Relaxed structures: amorphous Hf63Al37 oxynitride with 50% N

A learned potential made each cell by melting and quenching, and DFT then relaxed it at 0 K.

A cell of the glass, with its volume free (Al15Hf27N31O30), relaxed in r2SCAN+rVV10:
103
Lattice="10.8328 0 0 0 10.8328 0 0 0 10.8328" pbc="T T T"
N 3.116 9.806 0.047
N 0.674 3.813 0.176
O 6.604 4.102 0.297
Hf 7.526 0.373 0.398
Hf 7.321 6.291 0.508
N 2.401 6.916 0.506
O 5.412 7.146 0.505
O 0.435 0.853 0.583
Hf 9.632 8.896 0.635
N 3.754 4.478 0.683
O 6.129 1.705 1.294
Al 0.788 2.399 1.284
Hf 9.997 4.574 1.327
N 5.994 9.967 1.358
N 0.632 9.11 1.55
Hf 4.018 6.377 1.721
N 8.304 7.637 1.697
Hf 2.125 10.622 1.698
O 2.403 1.897 1.796
Al 1.293 7.44 1.857
N 8.623 10.344 1.944
N 0.052 6.139 2.155
Hf 6.499 3.486 2.349
Al 5.223 0.481 2.471
Hf 3.569 3.371 2.526
N 8.19 4.812 2.732
N 10.617 3.002 2.763
Hf 6.947 8.946 2.872
N 5.068 4.907 3.099
N 5.16 7.671 3.199
N 3.644 10.378 3.158
N 2.401 6.899 3.282
O 0.949 0.435 3.478
N 4.746 2.042 3.487
Al 1.148 5.487 3.545
Hf 9.255 6.869 3.457
Hf 9.995 10.435 3.495
O 7.519 2.416 3.624
N 2.311 4.087 3.939
Al 6.179 6.193 3.952
O 6.327 10.636 4.031
Hf 3.493 8.389 4.13
Hf 9.159 3.473 4.207
N 10.044 8.579 4.278
Hf 1.145 2.305 4.355
N 7.513 7.384 4.388
O 10.454 5.482 4.619
Al 7.276 1.117 4.775
N 9.11 0.896 4.877
Hf 4.154 0.733 5.094
Hf 3.94 5.163 5.303
N 6.065 5.493 5.704
O 3.068 9.783 5.667
N 2.41 1.482 5.868
N 0.138 3.225 5.863
O 8.251 3.718 5.983
N 3.674 7.185 5.965
O 6.241 1.738 6.108
Al 10.241 8.341 6.084
Al 7.275 7.086 6.168
Al 0.282 5.237 6.289
O 0.625 7.126 6.401
O 4.18 3.566 6.468
O 2.104 5.123 6.494
Al 9.303 0.47 6.61
O 10.664 10.08 6.612
Hf 6.323 3.81 6.971
Al 2.203 6.91 7.122
O 4.716 10.8 7.095
Hf 2.158 3.086 7.208
N 8.881 7.67 7.167
Hf 4.356 8.785 7.155
Hf 1.687 10.649 7.233
O 7.716 10.736 7.222
Al 9.464 3.39 7.309
N 6.235 8.054 7.29
Al 6.146 0.753 7.788
O 2.359 8.766 7.841
O 9.64 1.661 7.853
N 10.402 4.863 7.921
O 1.388 1.534 8.315
O 7.939 3.649 8.342
Hf 7.821 9.041 8.424
N 5.589 5.084 8.614
O 5.707 2.245 8.673
Al 5.845 6.859 8.713
O 1.982 6.501 8.82
Hf 9.508 6.377 8.889
O 2.989 3.725 8.988
O 4.414 7.927 9.061
O 0.79 10.097 9.134
O 6.22 10.39 9.401
Hf 10.47 0.829 9.592
N 7.488 7.356 9.63
Hf 4.884 3.702 9.806
Hf 1.827 8.373 9.856
N 8.955 10.173 9.934
O 10.606 7.656 9.988
Al 8.034 3.607 10.062
Hf 2.095 5.047 10.296
N 8.898 5.18 10.528
Hf 4.973 9.178 10.63
O 8.665 2.066 10.655

A cell of the glass, with its volume free (Al14Hf25N28O29), relaxed in r2SCAN+rVV10:
96
Lattice="10.5949 0 0 0 10.5949 0 0 0 10.5949" pbc="T T T"
Hf 0.905 6.181 0.122
N 0.036 1.878 0.281
Al 3.862 4.835 0.401
N 7.551 5.973 0.405
Al 8.686 8.535 0.535
N 2.027 4.503 0.615
O 9.739 10.026 0.74
Al 8.957 4.816 0.782
O 2.64 0.125 1.037
N 8.179 3.186 1.102
N 4.764 6.308 1.11
O 2.09 7.636 1.092
Hf 1.139 9.418 1.062
Hf 3.11 2.138 1.497
O 4.629 3.722 1.571
N 10.282 5.693 1.759
Hf 6.418 2.071 1.96
Hf 9.604 1.836 2.103
Hf 6.15 5.167 2.297
O 8.437 8.284 2.256
N 7.802 0.715 2.428
N 1.48 2.394 2.618
Hf 3.65 7.138 2.623
O 4.682 8.824 2.732
Hf 0.949 4.407 2.844
N 4.545 1.426 2.863
O 0.478 8.616 2.974
O 2.64 5.256 3.221
Hf 9.524 6.888 3.295
O 9.696 3.394 3.439
N 6.501 3.334 3.609
N 7.838 5.746 3.647
Hf 8.702 9.902 3.583
N 5.031 6.021 3.836
N 10.211 0.558 3.878
Al 1.351 1.217 3.983
Hf 4.464 10.273 3.975
N 2.446 10.363 4.349
Al 4.984 2.564 4.393
O 0.199 5.752 4.465
O 2.628 7.417 4.456
Al 1.471 8.718 4.465
Hf 8.19 3.968 4.651
O 9.333 8.26 4.842
Al 6.492 6.253 4.865
Hf 3.359 5.453 5.19
O 5.557 1.06 5.262
N 3.76 3.425 5.422
O 8.125 10.427 5.514
N 1.002 2.033 5.55
O 6.76 7.791 5.612
O 6.782 4.855 5.935
O 4.309 9.346 5.943
Hf 9.994 0.935 6.096
Al 0.133 5.631 6.235
Al 2.742 10.14 6.222
O 8.373 2.225 6.347
O 1.404 8.936 6.334
O 9.462 4.451 6.419
O 1.738 4.903 6.603
Hf 8.401 8.543 6.603
Hf 2.345 2.741 6.739
Hf 6.757 0.96 6.826
N 4.437 6.234 6.809
Hf 5.367 8.134 7.138
N 9.815 7.007 7.231
N 2.915 0.824 7.451
O 9.81 9.935 7.525
N 6.774 9.642 7.631
Al 9.179 3.278 7.662
Hf 5.872 4.822 7.732
O 5.676 2.576 7.756
N 0.003 2.154 8.099
Hf 0.588 8.292 8.215
N 6.86 6.685 8.254
Al 3.529 6.406 8.446
O 7.818 3.936 8.652
O 1.849 6.797 8.831
Hf 8.791 6.155 8.903
O 4.373 7.98 8.944
N 7.956 1.025 9.168
Al 4.835 2.163 9.254
N 4.481 5.049 9.284
Hf 2.987 0.201 9.37
Hf 9.977 0.534 9.433
Al 6.711 10.243 9.382
O 5.045 0.306 9.466
N 1.174 9.786 9.537
N 10.139 4.757 9.733
N 3.045 2.246 9.828
Hf 0.961 3.181 9.78
Al 7.629 2.673 9.972
N 9.878 7.654 9.959
Hf 6.005 7.022 10.207
O 7.055 8.873 10.447
O 5.981 2.444 10.522
